Relaxed crystal structures

SrAu2 (Fd-3m), relaxed in r2SCAN:
{"group": "Fd-3m", "origin": 2, "cell": {"a": 8.206}, "sites": [["Sr", "8a", 0.125, 0.125, 0.125], ["Au", "16d", 0.5, 0.5, 0.5]]}

KAu2 (Fd-3m), no spin, relaxed in r2SCAN:
{"group": "Fd-3m", "origin": 2, "cell": {"a": 8.136}, "sites": [["K", "8a", 0.125, 0.125, 0.125], ["Au", "16d", 0.5, 0.5, 0.5]]}

SrHg (Fd-3m), relaxed in r2SCAN:
{"group": "Fd-3m", "origin": 2, "cell": {"a": 7.629}, "sites": [["Sr", "8a", 0.125, 0.125, 0.125], ["Hg", "8b", 0.375, 0.375, 0.375]]}

SrYb (Fd-3m), relaxed in r2SCAN:
{"group": "Fd-3m", "origin": 2, "cell": {"a": 8.936}, "sites": [["Sr", "8a", 0.125, 0.125, 0.125], ["Yb", "8b", 0.375, 0.375, 0.375]]}

SrPt (Fd-3m), relaxed in r2SCAN:
{"group": "Fd-3m", "origin": 2, "cell": {"a": 7.134}, "sites": [["Sr", "8a", 0.125, 0.125, 0.125], ["Pt", "8b", 0.375, 0.375, 0.375]]}

SrTl (Fd-3m), no spin, relaxed in r2SCAN:
{"group": "Fd-3m", "origin": 2, "cell": {"a": 8.185}, "sites": [["Sr", "8a", 0.125, 0.125, 0.125], ["Tl", "8b", 0.375, 0.375, 0.375]]}
